Relaxed structures: amorphous Fe65Hf19B16

A learned potential made each cell by melting and quenching, and DFT then relaxed it at 0 K.

A cell of the glass, with its volume free (16 B, 65 Fe and 19 Hf atoms), relaxed in r2SCAN:
100
Lattice="10.7959 0 0 0 10.7959 0 0 0 10.7959" pbc="T T T"
Fe 10.086 3.331 0.018
Fe 1.403 4.754 0.023
Hf 1.106 9.232 0.131
B 4.974 0.092 0.163
Fe 9.747 0.732 0.224
Fe 7.189 0.162 0.432
Hf 7.34 4.602 0.529
Fe 3.417 3.22 0.728
Fe 4.083 8.808 0.67
Fe 5.727 2.037 0.826
Hf 10.113 6.34 0.865
Hf 6.97 7.839 1.049
Fe 9.391 9.149 1
Fe 3.222 0.539 1.175
Fe 2.119 7.01 1.228
B 10.572 1.958 1.585
B 2.873 5.07 1.587
Fe 8.321 2.209 1.683
Fe 5.068 4.488 1.736
Fe 0.608 0.052 1.976
Fe 1.673 2.632 2.294
Fe 10.158 3.8 2.341
Fe 2.684 9.197 2.456
Fe 8.573 10.754 2.456
Fe 0.426 8.01 2.583
Hf 5.437 10.574 2.592
B 8.226 4.22 2.817
Fe 4.339 2.228 2.924
Fe 6.535 3.156 2.915
B 3.317 4.082 2.9
Fe 6.875 5.92 2.89
Hf 4.18 6.623 2.96
Fe 8.61 8.216 3.119
B 10.195 9.682 3.25
Fe 9.249 5.932 3.354
Fe 2.736 0.61 3.476
Hf 1.216 5.272 3.476
Fe 6.189 8.137 3.658
B 7.415 9.841 3.771
Hf 0.074 1.297 4.07
Fe 2.25 7.532 4.299
Fe 1.246 9.713 4.306
Fe 9.151 3.267 4.443
Fe 4.916 4.195 4.426
Hf 7.317 1.44 4.615
Fe 2.719 2.876 4.594
Fe 3.868 9.513 4.654
Fe 7.259 4.591 4.819
B 5.831 6.147 4.774
Fe 9.031 10.092 4.962
Fe 4.705 1.088 5.236
Hf 10.464 7.765 5.191
Fe 7.762 7.211 5.273
Fe 6.314 9.786 5.433
Fe 0.496 3.422 5.645
Fe 9.655 5.247 5.596
Fe 5.026 7.745 5.806
Fe 2.497 0.467 5.868
Fe 3.699 5.73 5.908
Fe 1.216 5.776 6.201
Fe 0.405 10.186 6.46
Hf 9.452 1.393 6.835
Fe 2.631 3.735 6.818
Fe 6.604 5.79 6.808
Hf 2.383 8.334 6.752
Fe 8.267 3.847 6.949
Hf 5.572 3.224 7.009
Fe 9.187 9.063 7.044
Fe 6.725 0.482 7.18
Fe 4.488 10.039 7.209
Fe 6.952 8.307 7.35
Fe 1.286 1.692 7.526
Fe 9.16 6.554 7.522
B 2.338 10.625 7.8
Fe 3.724 1.505 7.986
B 3.962 4.953 8.028
Fe 4.567 7.047 7.984
Hf 0.096 3.902 8.251
Fe 2.129 5.891 8.38
Fe 0.239 8.041 8.418
B 5.532 5.232 8.55
B 7.063 4.478 8.658
Fe 0.526 10.484 8.733
B 10.231 1.535 9.095
Hf 8.614 10.2 9.142
Fe 5.723 0.928 9.231
Fe 2.899 3.523 9.16
Fe 6.886 6.588 9.245
B 10.756 6.131 9.251
Fe 2.871 8.212 9.328
Hf 7.956 2.367 9.424
Fe 8.961 5.055 9.404
Hf 5.649 9.031 9.43
Fe 8.925 7.655 9.633
Fe 3.304 10.522 9.627
Fe 5.261 3.458 9.705
B 1.299 6.861 10.059
B 4.015 1.688 10.201
Hf 1.452 1.714 10.432
Hf 4.12 5.962 10.46

A cell of the glass, with its volume free (16 B, 65 Fe and 19 Hf atoms), relaxed in r2SCAN:
100
Lattice="10.7994 0 0 0 10.7994 0 0 0 10.7994" pbc="T T T"
Fe 3.76 1.966 0.146
Hf 10.764 6.032 0.063
Fe 5.499 7.259 0.083
B 8.898 4.385 0.317
Fe 2.154 7.836 0.303
Hf 7.568 0.673 0.649
Fe 7.627 5.945 0.564
Fe 10.443 3.215 0.665
Fe 7.234 8.818 0.789
Fe 9.53 9.715 0.805
Hf 1.513 10.306 0.851
B 0.161 8.299 1.026
B 2.157 5.869 1.275
Fe 1.631 2.039 1.456
Fe 5.655 2.33 1.524
B 5.359 8.49 1.712
Fe 8.087 3.171 1.777
Hf 3.599 4.039 1.928
Fe 3.914 6.864 2.015
Fe 6.147 4.827 2.065
Fe 3.627 0.793 2.187
Fe 9.296 7.636 2.166
Fe 9.053 5.241 2.282
Fe 5.741 10.439 2.3
Fe 3.463 9.177 2.352
Hf 10.073 1.008 2.525
B 10.635 9.382 2.464
Hf 0.673 4.203 2.734
Fe 7.025 7.03 2.756
Hf 1.093 7.312 2.998
Fe 8.17 9.735 3.005
Fe 7.443 1.275 3.181
B 6.599 3.066 3.325
Fe 1.612 10.246 3.548
Fe 5.557 8.609 3.824
Fe 5.199 1.479 3.918
Fe 4.991 6.132 4.031
Fe 4.847 3.778 4.129
Hf 2.576 2.096 4.244
B 8.521 8.004 4.162
B 6.476 10.535 4.205
Fe 7.101 4.833 4.292
Fe 9.507 6.202 4.395
Hf 8.932 3.212 4.457
Fe 3.1 7.845 4.458
Fe 10.176 9.359 4.579
Fe 3.934 10.301 4.632
Fe 0.125 1.652 4.857
Fe 8.443 0.609 5.122
B 6.45 2.72 5.125
B 1.263 8.722 5.102
Fe 7.169 6.841 5.264
Fe 0.388 4.313 5.396
Hf 2.886 5.151 5.432
Fe 7.372 9.203 5.426
Fe 1.487 -0.001 5.853
Fe 0.64 6.814 5.86
B 10.285 0.148 6.156
Hf 4.946 7.638 6.24
Fe 4.453 2.74 6.265
Fe 5.658 4.832 6.308
Fe 9.09 7.827 6.32
Hf 5.85 0.377 6.488
Fe 9.127 5.072 6.562
Fe 2.67 8.889 6.55
Fe 9.92 2.185 6.848
Fe 0.307 8.989 7.132
Hf 1.801 2.573 7.203
Fe 8.624 10.587 7.278
Fe 3.284 0.416 7.432
Hf 7.447 2.918 7.417
Fe 7.202 6.143 7.533
Fe 0.557 4.811 7.727
Fe 3.791 4.549 7.971
Fe 10.086 6.757 8.198
B 9.368 8.714 8.229
Fe 4.362 9.173 8.234
Fe 0.178 0.416 8.257
Hf 2.104 6.923 8.317
Hf 6.91 8.703 8.405
Fe 4.493 2.131 8.597
Fe 4.982 6.58 8.611
B 8.914 1.323 8.804
Fe 6.798 0.645 8.894
Fe 2.223 9.525 9.048
Fe 10.219 3.073 9.052
Fe 8.54 5.031 9.192
Fe 2.064 1.138 9.53
B 6.923 6.421 9.529
Fe 8.83 10.148 9.547
Fe 0.1 8.686 9.707
B 3.799 7.95 9.799
Hf 2.038 3.844 10.041
Fe 8.671 7.613 10.004
Fe 7.851 2.857 10.094
Hf 5.591 4.326 10.077
B 5.767 1.815 10.258
Fe 10.362 1.041 10.5
Fe 3.485 5.951 10.493
Hf 4.648 10.25 10.604

A cell of the glass, with its volume free (16 B, 65 Fe and 19 Hf atoms), relaxed in r2SCAN:
100
Lattice="10.8013 0 0 0 10.8013 0 0 0 10.8013" pbc="T T T"
Hf 7.641 7.6 -0.001
Fe 6.16 2.955 0.11
Fe 2.377 8.82 0.097
Hf 4.045 0.28 0.295
Fe 2.297 4.735 0.342
Fe 3.95 7.033 0.706
Fe 0.328 2.579 0.809
Fe 5.578 5.166 0.842
Hf 8.765 0.245 0.886
Fe 6.405 9.763 1
B 4.553 8.97 1.215
Fe 9.54 6.41 1.314
Fe 1.223 6.868 1.307
Fe 4.237 2.807 1.426
Fe 0.354 9.448 1.529
Hf 8.653 3.56 1.711
Fe 6.445 1.325 1.839
B 0.166 0.562 1.861
Fe 2.188 0.741 2.06
Fe 0.449 4.702 2.196
Fe 2.154 3.065 2.296
Fe 8.634 8.477 2.331
Fe 7.397 5.822 2.416
Hf 3.385 5.434 2.719
Hf 2.745 8.629 2.704
Fe 6.048 3.521 2.828
Hf 5.833 7.928 3.012
Fe 4.729 10.651 2.964
Fe 0.035 2.068 3.114
Fe 0.034 8.197 3.324
Fe 7.337 10.377 3.317
Fe 9.754 10.438 3.614
Fe 8.452 1.838 3.878
B 2.051 1.927 4.028
Hf 9.7 6.086 3.961
Fe 1.373 10.463 3.968
Fe 3.88 3.058 4.105
Fe 5.521 5.477 4.15
Fe 1.53 4.187 4.316
Fe 1.676 6.76 4.414
Fe 5.996 1.535 4.45
B 7.312 6.278 4.539
B 3.886 7.024 4.478
Fe 10.059 3.691 4.557
Fe 7.717 4.165 4.561
Fe 8.083 8.323 4.688
Fe 3.738 9.041 4.908
B 5.734 3.629 4.989
Fe 3.566 0.763 5.115
Fe 5.848 9.986 5.182
Hf 0.259 1.239 5.607
Fe 3.682 5.179 5.711
Hf 10.452 8.649 5.909
Hf 8.152 0.11 6.045
B 6.819 2.628 6.059
Fe 2.243 2.931 6.094
Hf 5.768 7.453 6.095
Fe 0.631 5.435 6.16
Fe 8.471 6.201 6.315
Fe 2.072 9.98 6.319
Fe 4.703 3.065 6.681
Fe 6.546 4.751 6.722
Hf 9.032 3.214 6.905
Hf 2.527 7.429 6.896
B 8.16 8.226 6.915
Fe 4.366 9.654 7.046
Fe 5.731 0.926 7.09
Fe 3.162 1.238 7.596
Fe 10.246 0.262 7.786
B 1.391 0.197 7.889
Fe 6.698 9.545 7.908
Fe 4.532 6.226 7.981
Fe 0.92 2.185 8.148
Fe 0.063 4.34 8.217
Fe 6.958 2.611 8.311
Fe 7.052 6.93 8.264
Hf 2.73 4.281 8.359
Hf 10.074 6.731 8.375
Fe 0.764 8.979 8.471
Fe 9.011 9.163 8.613
B 4.721 0.07 8.703
Fe 8.319 0.659 8.836
Fe 5.524 4.437 8.93
Fe 2.839 9.946 8.852
Fe 4.612 2.197 9.177
Fe 9.74 2.511 9.592
Hf 8.017 4.754 9.63
Fe 2.043 6.846 9.605
Hf 4.939 8.534 9.555
B 0.925 3.424 9.848
Fe 6.313 0.628 9.93
B 5.752 6.265 9.86
B 7.443 9.789 9.922
B 4.041 5.617 9.988
Hf 0.708 0.224 10.255
B 7.881 2.225 10.282
B 4.163 3.866 10.401
Fe 2.558 2.371 10.523
Fe 10.497 8.132 10.529
Fe 10.675 5.027 10.581

A cell of the glass, with its volume free (16 B, 65 Fe and 19 Hf atoms), relaxed in r2SCAN:
100
Lattice="10.784 0 0 0 10.784 0 0 0 10.784" pbc="T T T"
Hf 0.098 1.972 0.046
B 10.48 10.269 0.057
Fe 6.526 2.051 0.242
Fe 8.766 9.015 0.198
B 1.376 6.857 0.573
Hf 2.747 3.227 0.748
Fe 10.177 6.884 0.655
Fe 7.936 6.633 0.784
Fe 0.816 4.872 1.064
Hf 3.878 9.407 1.052
Fe 6.062 7.938 1.25
Fe 4.625 1.253 1.288
Fe 0.812 8.915 1.327
Fe 7.608 4.049 1.441
Fe 8.631 2 1.538
Fe 5.111 3.769 1.45
Hf 3.575 6.265 1.501
B 9.915 3.717 1.574
Hf 6.984 10.463 1.713
Fe 9.895 10.708 2.114
Hf 1.917 0.63 2.434
Fe 9.316 5.475 2.525
Fe 6.448 2.148 2.805
B 0.234 4.354 2.834
Hf 8.728 8.119 2.814
Hf 6.335 5.851 2.934
Fe 10.477 2.414 3.09
Hf 1.003 6.758 3.077
Fe 2.215 4.3 3.192
B 4.222 4.602 3.157
Fe 3.958 2.395 3.436
Fe 5.342 8.312 3.426
Fe 4.849 10.74 3.401
Fe 2.928 8.813 3.603
Fe 8.373 0.991 3.854
Fe 0.564 9.315 3.97
Fe 8.041 3.742 4.057
Fe 3.637 6.447 4.196
B 8.372 5.972 4.271
Fe 5.658 3.875 4.5
Fe 3.072 0.304 4.695
Fe 10.481 0.68 4.664
Fe 10.475 4.733 4.71
B 3.637 4.144 4.817
Fe 6.697 10.088 4.847
Fe 8.994 9.566 4.901
Fe 10.019 7.246 4.985
Fe 7.233 7.637 5.026
Fe 6.525 1.661 5.142
Hf 1.71 2.585 5.102
B 6.979 5.361 5.284
Fe 1.976 5.267 5.5
B 4.894 0.378 5.584
Fe 1.777 7.585 5.552
B 1.331 0.202 5.654
Fe 9.474 2.726 5.67
B 2.248 9.533 5.698
Fe 4.42 2.371 6.038
Fe 4.839 5.554 6.032
Hf 4.56 8.713 6.071
Fe 8.828 5.438 6.172
Fe 0.216 9.517 6.568
B 7.071 9.153 6.701
Hf 8.541 0.53 6.905
Fe 0.409 1.417 6.972
Fe 0.455 4.056 6.987
Fe 9.076 8.168 6.972
Hf 6.919 3.518 7.077
Fe 0.131 6.479 7.073
Fe 3.207 4.015 7.237
Fe 5.895 0.306 7.394
Hf 2.968 0.461 7.432
Hf 6.842 6.728 7.435
Fe 2.618 6.333 7.632
Fe 2.291 8.679 7.734
B 4.855 5.141 8.089
B 5.96 9.04 8.098
Fe 9.062 4.806 8.319
Fe 9.899 2.575 8.42
Fe 4.608 7.197 8.471
Fe 8.009 9.414 8.643
Fe 1.849 2.578 8.712
Fe 10.64 0.13 8.777
B 6.941 1.479 8.804
Hf 4.72 2.676 9.09
Fe 4.159 9.462 9.09
Hf 0.068 8.298 9.241
Fe 8.735 6.868 9.299
Hf 0.86 5.128 9.39
Fe 7.971 3.046 9.623
Fe 3.555 5.236 9.789
Fe 6.532 8.066 9.861
Fe 6.075 10.628 9.894
Fe 2.608 7.665 9.999
Fe 1.74 10.05 10.115
Fe 8.57 0.582 10.196
Fe 3.193 0.93 10.237
Hf 6.216 5.267 10.18
B 4.631 7.446 10.464
Fe 9.308 4.672 10.683
